Relaxed surfaces of Ca3ZnO (Pm-3m)

Miller indices refer to the conventional cell with roughly a = 4.8 Å. A slab's termination, or an adsorbate's site, needn't be the most stable one. Unless it was free, the lattice is the bulk crystal's, which may come from another functional.

A (100) slab with Ca2O beyond the crystal's formula (Ca8O3Zn2), relaxed in r2SCAN:
13
Lattice="4.8032 0 0 0 4.8032 0 0 0 24.6263" pbc="T T F"
Ca 2.402 0 7.451
Ca 0 2.402 7.451
O 2.402 2.402 7.597
Zn 0 0 9.829
Ca 2.402 2.402 9.882
Ca 2.402 0 12.313
Ca 0 2.402 12.313
O 2.402 2.402 12.313
Ca 2.402 2.402 14.744
Zn 0 0 14.797
O 2.402 2.402 17.03
Ca 2.402 0 17.175
Ca 0 2.402 17.175

A (100) slab with Ca2 beyond the crystal's formula (Ca14O4Zn4), relaxed in r2SCAN:
22
Lattice="4.8032 0 0 0 9.6063 0 0 0 24.6263" pbc="T T F"
Ca 2.402 2.018 7.469
Ca 2.402 7.588 7.469
Zn 0 0 7.974
O 2.402 2.445 9.829
Ca 2.402 4.803 9.754
O 2.402 7.161 9.829
Ca 0 2.389 9.968
Ca 0 7.218 9.968
Ca 2.402 0 10.157
Zn 0 0 12.313
Ca 2.402 2.65 12.313
Zn 0 4.803 12.313
Ca 2.402 6.956 12.313
Ca 2.402 0 14.469
Ca 0 2.389 14.659
Ca 0 7.218 14.659
O 2.402 2.445 14.798
O 2.402 7.161 14.798
Ca 2.402 4.803 14.873
Zn 0 0 16.653
Ca 2.402 2.018 17.157
Ca 2.402 7.588 17.157

A (100) slab with Ca4 beyond the crystal's formula (Ca16O4Zn4), relaxed in r2SCAN:
24
Lattice="4.8032 0 0 0 9.6063 0 0 0 24.6263" pbc="T T F"
Ca 0 2.402 7.348
Ca 2.402 4.969 7.331
Ca 2.402 9.441 7.331
Ca 0 7.205 7.587
O 2.402 7.205 7.611
Zn 0 0.035 9.769
Zn 0 4.768 9.769
Ca 2.402 2.402 9.92
Ca 2.402 7.205 9.93
Ca 2.402 0 12.313
Ca 0 2.402 12.311
O 2.402 2.402 12.301
Ca 2.402 4.803 12.313
Ca 0 7.205 12.316
O 2.402 7.205 12.326
Ca 2.402 2.402 14.697
Ca 2.402 7.205 14.706
Zn 0 4.838 14.858
Zn 0 9.571 14.858
Ca 0 2.402 17.039
O 2.402 2.402 17.015
Ca 2.402 0.166 17.296
Ca 2.402 4.638 17.296
Ca 0 7.205 17.279

A (100) slab with CaZn beyond the crystal's formula (Ca7O2Zn3), relaxed in r2SCAN:
12
Lattice="4.8032 0 0 0 4.8032 0 0 0 24.6263" pbc="T T F"
Ca 2.402 2.402 7.452
Zn 0 0 7.864
Ca 2.402 0 9.933
Ca 0 2.402 9.933
O 2.402 2.402 9.877
Zn 0 0 12.313
Ca 2.402 2.402 12.313
Ca 2.402 0 14.693
Ca 0 2.402 14.693
O 2.402 2.402 14.749
Zn 0 0 16.762
Ca 2.402 2.402 17.175

A (100) slab with Ca3Zn beyond the crystal's formula (Ca9O2Zn3), relaxed in r2SCAN:
14
Lattice="4.8032 0 0 0 4.8032 0 0 0 29.4295" pbc="T T F"
Ca 0 0 7.433
Ca 2.402 2.402 9.746
Zn 0 0 10.298
Ca 2.402 0 12.322
Ca 0 2.402 12.322
O 2.402 2.402 12.279
Zn 0 0 14.715
Ca 2.402 2.402 14.715
Ca 2.402 0 17.107
Ca 0 2.402 17.107
O 2.402 2.402 17.151
Zn 0 0 19.132
Ca 2.402 2.402 19.684
Ca 0 0 21.996

A (100) slab with Ca8Zn4 beyond the crystal's formula (Ca14O2Zn6), relaxed in r2SCAN:
22
Lattice="4.8032 0 0 0 9.6063 0 0 0 24.6263" pbc="T T F"
Ca 2.402 7.205 6.908
Ca 2.402 2.402 7.216
Zn 0 4.867 7.691
Zn 0 9.543 7.691
Ca 0 2.402 9.75
O 2.402 2.402 9.725
Ca 2.402 0.066 9.757
Ca 2.402 4.737 9.757
Ca 0 7.205 9.762
Ca 2.402 2.402 12.16
Zn 0 0 12.313
Zn 0 4.803 12.313
Ca 2.402 7.205 12.466
Ca 0 2.402 14.864
Ca 2.402 4.869 14.87
Ca 0 7.205 14.876
O 2.402 7.205 14.901
Ca 2.402 9.541 14.87
Zn 0 0.064 16.935
Zn 0 4.74 16.935
Ca 2.402 7.205 17.41
Ca 2.402 2.402 17.718

A (100) slab with Ca8Zn2 beyond the crystal's formula (Ca20O4Zn6), relaxed in r2SCAN:
30
Lattice="4.8032 0 0 0 9.6063 0 0 0 29.4295" pbc="T T F"
Ca 2.402 7.733 6.844
Ca 2.402 2.089 7.233
Zn 0 0.018 7.729
O 2.402 2.42 9.698
Ca 2.402 4.721 9.673
Ca 0 7.225 9.701
Ca 0 2.378 9.818
Ca 2.402 0.073 9.895
Zn 0 4.818 12.118
Ca 2.402 2.494 12.248
Zn 0 9.574 12.244
Ca 2.402 7.122 12.385
Ca 0 2.401 14.631
Ca 2.402 0 14.715
O 2.402 2.424 14.653
Ca 2.402 4.803 14.715
Ca 0 7.205 14.799
O 2.402 7.182 14.777
Ca 2.402 2.485 17.045
Zn 0 0.032 17.186
Ca 2.402 7.112 17.181
Zn 0 4.788 17.311
Ca 2.402 9.533 19.535
Ca 0 7.229 19.611
Ca 0 2.381 19.729
O 2.402 7.187 19.732
Ca 2.402 4.885 19.756
Zn 0 9.588 21.701
Ca 2.402 7.517 22.197
Ca 2.402 1.873 22.586

A (100) slab with Ca7Zn3 beyond the crystal's formula (Ca10OZn4), relaxed in r2SCAN:
15
Lattice="4.8032 0 0 0 4.8032 0 0 0 29.4295" pbc="T T F"
Ca 2.402 2.402 6.767
Zn 0 0 7.544
Ca 2.402 0 9.624
Ca 0 2.402 9.624
Zn 0 0 12.14
Ca 2.402 2.402 12.312
Ca 2.402 0 14.715
Ca 0 2.402 14.715
O 2.402 2.402 14.715
Ca 2.402 2.402 17.118
Zn 0 0 17.289
Ca 2.402 0 19.805
Ca 0 2.402 19.805
Zn 0 0 21.886
Ca 2.402 2.402 22.663
